Relaxed structures: La2PdSi3

In La2PdSi3, a fraction x of the Pd atoms was replaced by Pt. Every composition used one cell of 12 atoms with 2 of these sites, and the atoms and the lattice relaxed.

La2PdSi3 (C2), relaxed in r2SCAN (our DFT code):
{"group": "C2", "cell": {"a": 6.025, "b": 14.478, "c": 4.17, "beta": 133.78}, "sites": [["La", "2a", 0, 0.0014, 0], ["La", "2b", 0, 0.7547, 0.5], ["Pd", "2a", 0, 0.5865, 0], ["Si", "2a", 0, 0.4198, 0], ["Si", "2b", 0, 0.1694, 0.5], ["Si", "2b", 0, 0.3331, 0.5]]}

La2PdSi3 (C2), relaxed in PBEsol (our DFT code):
{"group": "C2", "cell": {"a": 5.938, "b": 14.4, "c": 4.112, "beta": 133.8}, "sites": [["La", "2a", 0, 0.0008, 0], ["La", "2b", 0, 0.755, 0.5], ["Pd", "2a", 0, 0.5869, 0], ["Si", "2a", 0, 0.4205, 0], ["Si", "2b", 0, 0.1688, 0.5], ["Si", "2b", 0, 0.3329, 0.5]]}

La2PdSi3 (C2), relaxed in OFR2 (VASP):
{"group": "C2", "cell": {"a": 5.973, "b": 14.418, "c": 4.139, "beta": 133.84}, "sites": [["La", "2a", 0, 0.0012, 0], ["La", "2b", 0, 0.7546, 0.5], ["Pd", "2a", 0, 0.5867, 0], ["Si", "2a", 0, 0.4203, 0], ["Si", "2b", 0, 0.1689, 0.5], ["Si", "2b", 0, 0.333, 0.5]]}

La2PdSi3 (C2), relaxed in HSEsol (our DFT code):
{"group": "C2", "cell": {"a": 5.943, "b": 14.391, "c": 4.103, "beta": 133.63}, "sites": [["La", "2a", 0, 0.7553, 0], ["La", "2b", 0, 0.0008, 0.5], ["Pd", "2b", 0, 0.5868, 0.5], ["Si", "2a", 0, 0.1687, 0], ["Si", "2a", 0, 0.3323, 0], ["Si", "2b", 0, 0.4209, 0.5]]}

La2PdSi3 (C2), relaxed in HSE06 (our DFT code):
{"group": "C2", "cell": {"a": 5.992, "b": 14.479, "c": 4.134, "beta": 133.61}, "sites": [["La", "2a", 0, 0.0007, 0], ["La", "2b", 0, 0.7555, 0.5], ["Pd", "2a", 0, 0.5867, 0], ["Si", "2a", 0, 0.4205, 0], ["Si", "2b", 0, 0.169, 0.5], ["Si", "2b", 0, 0.3323, 0.5]]}

La4PdPtSi6 (C2), relaxed in PBEsol (our DFT code):
{"group": "C2", "cell": {"a": 5.945, "b": 14.375, "c": 5.943, "beta": 92.0}, "sites": [["La", "2a", 0, 0.0011, 0], ["La", "2b", 0, 0.501, 0.5], ["La", "4c", 0.2498, 0.2545, 0.7492], ["Pd", "2b", 0, 0.087, 0.5], ["Pt", "2a", 0, 0.5865, 0], ["Si", "2a", 0, 0.4208, 0], ["Si", "2b", 0, 0.9203, 0.5], ["Si", "4c", 0.2488, 0.6687, 0.7517], ["Si", "4c", 0.2491, 0.8333, 0.751]]}

La4PdPtSi6 (C2), relaxed in OFR2 (VASP):
{"group": "C2", "cell": {"a": 5.975, "b": 14.39, "c": 5.973, "beta": 91.93}, "sites": [["La", "2a", 0, 0.0016, 0], ["La", "2b", 0, 0.5015, 0.5], ["La", "4c", 0.2496, 0.2542, 0.7496], ["Pd", "2b", 0, 0.0868, 0.5], ["Pt", "2a", 0, 0.5863, 0], ["Si", "2a", 0, 0.4206, 0], ["Si", "2b", 0, 0.92, 0.5], ["Si", "4c", 0.2487, 0.6687, 0.7517], ["Si", "4c", 0.2492, 0.8334, 0.7508]]}

La4PdPtSi6 (C2), relaxed in HSEsol (our DFT code):
{"group": "C2", "cell": {"a": 5.949, "b": 14.362, "c": 5.947, "beta": 92.35}, "sites": [["La", "2a", 0, 0.001, 0], ["La", "2b", 0, 0.5008, 0.5], ["La", "4c", 0.2494, 0.2549, 0.7487], ["Pd", "2b", 0, 0.0871, 0.5], ["Pt", "2a", 0, 0.5865, 0], ["Si", "2a", 0, 0.4216, 0], ["Si", "2b", 0, 0.9207, 0.5], ["Si", "4c", 0.2479, 0.6683, 0.7526], ["Si", "4c", 0.2489, 0.8327, 0.7515]]}

La4PdPtSi6 (C2), relaxed in HSE06 (our DFT code):
{"group": "C2", "cell": {"a": 5.997, "b": 14.443, "c": 5.995, "beta": 92.32}, "sites": [["La", "2a", 0, 0.0009, 0], ["La", "2b", 0, 0.5008, 0.5], ["La", "4c", 0.2494, 0.255, 0.7486], ["Pd", "2b", 0, 0.087, 0.5], ["Pt", "2a", 0, 0.5863, 0], ["Si", "2a", 0, 0.4214, 0], ["Si", "2b", 0, 0.9202, 0.5], ["Si", "4c", 0.2475, 0.6686, 0.7531], ["Si", "4c", 0.2489, 0.8329, 0.7517]]}

La2PtSi3 (C2), relaxed in r2SCAN (our DFT code):
{"group": "C2", "cell": {"a": 6.032, "b": 14.411, "c": 4.209, "beta": 134.24}, "sites": [["La", "2a", 0, 0.0018, 0], ["La", "2b", 0, 0.7537, 0.5], ["Pt", "2a", 0, 0.5864, 0], ["Si", "2a", 0, 0.4203, 0], ["Si", "2b", 0, 0.1686, 0.5], ["Si", "2b", 0, 0.3339, 0.5]]}

La2PtSi3 (C2), relaxed in PBEsol (our DFT code):
{"group": "C2", "cell": {"a": 5.949, "b": 14.348, "c": 4.148, "beta": 134.2}, "sites": [["La", "2a", 0, 0.7541, 0], ["La", "2b", 0, 0.0013, 0.5], ["Pt", "2b", 0, 0.5866, 0.5], ["Si", "2a", 0, 0.1685, 0], ["Si", "2a", 0, 0.3337, 0], ["Si", "2b", 0, 0.4205, 0.5]]}

La2PtSi3 (C2), relaxed in OFR2 (VASP):
{"group": "C2", "cell": {"a": 5.979, "b": 14.366, "c": 4.172, "beta": 134.23}, "sites": [["La", "2a", 0, 0.0018, 0], ["La", "2b", 0, 0.7542, 0.5], ["Pt", "2a", 0, 0.5864, 0], ["Si", "2a", 0, 0.4203, 0], ["Si", "2b", 0, 0.1684, 0.5], ["Si", "2b", 0, 0.3337, 0.5]]}

La2PtSi3 (C2), relaxed in HSEsol (our DFT code):
{"group": "C2", "cell": {"a": 5.951, "b": 14.333, "c": 4.139, "beta": 134.06}, "sites": [["La", "2a", 0, 0.0012, 0], ["La", "2b", 0, 0.7544, 0.5], ["Pt", "2a", 0, 0.5866, 0], ["Si", "2a", 0, 0.4212, 0], ["Si", "2b", 0, 0.1681, 0.5], ["Si", "2b", 0, 0.3332, 0.5]]}

La2PtSi3 (C2), relaxed in HSE06 (our DFT code):
{"group": "C2", "cell": {"a": 5.999, "b": 14.404, "c": 4.176, "beta": 134.1}, "sites": [["La", "2a", 0, 0.0012, 0], ["La", "2b", 0, 0.7545, 0.5], ["Pt", "2a", 0, 0.5865, 0], ["Si", "2a", 0, 0.421, 0], ["Si", "2b", 0, 0.1683, 0.5], ["Si", "2b", 0, 0.3334, 0.5]]}
